Relaxed surfaces of WN2 (P-6m2)

Miller indices refer to the conventional cell with roughly a = 2.9 Å, c = 3.9 Å. A slab's termination, or an adsorbate's site, needn't be the most stable one. Unless it was free, the lattice is the bulk crystal's, which may come from another functional.

A (0001) slab (8 N and 4 W atoms), relaxed in r2SCAN+rVV10:
12
Lattice="2.9029 0 0 -1.4514 2.514 0 0 0 28.8881" pbc="T T F"
N 0 1.676 7.504
W 0 0 8.563
N 0 1.676 9.855
N 0 1.676 11.26
W 0 0 12.499
N 0 1.676 13.738
N 0 1.676 15.15
W 0 0 16.389
N 0 1.676 17.628
N 0 1.676 19.033
W 0 0 20.326
N 0 1.676 21.384

A (0001) slab (12 N and 6 W atoms), relaxed in r2SCAN+rVV10 with the first 6 atoms held:
18
Lattice="2.9029 0 0 -1.4514 2.514 0 0 0 36.6694" pbc="T T F"
N 0 1.676 15.151
W 0 0 16.389
N 0 1.676 17.627
N 0 1.676 19.042
W 0 0 20.28
N 0 1.676 21.518
N 0 1.676 7.505
W 0 0 8.563
N 0 1.676 9.855
N 0 1.676 11.26
W 0 0 12.499
N 0 1.676 13.738
N 0 1.676 22.931
W 0 0 24.17
N 0 1.676 25.409
N 0 1.676 26.814
W 0 0 28.106
N 0 1.676 29.165
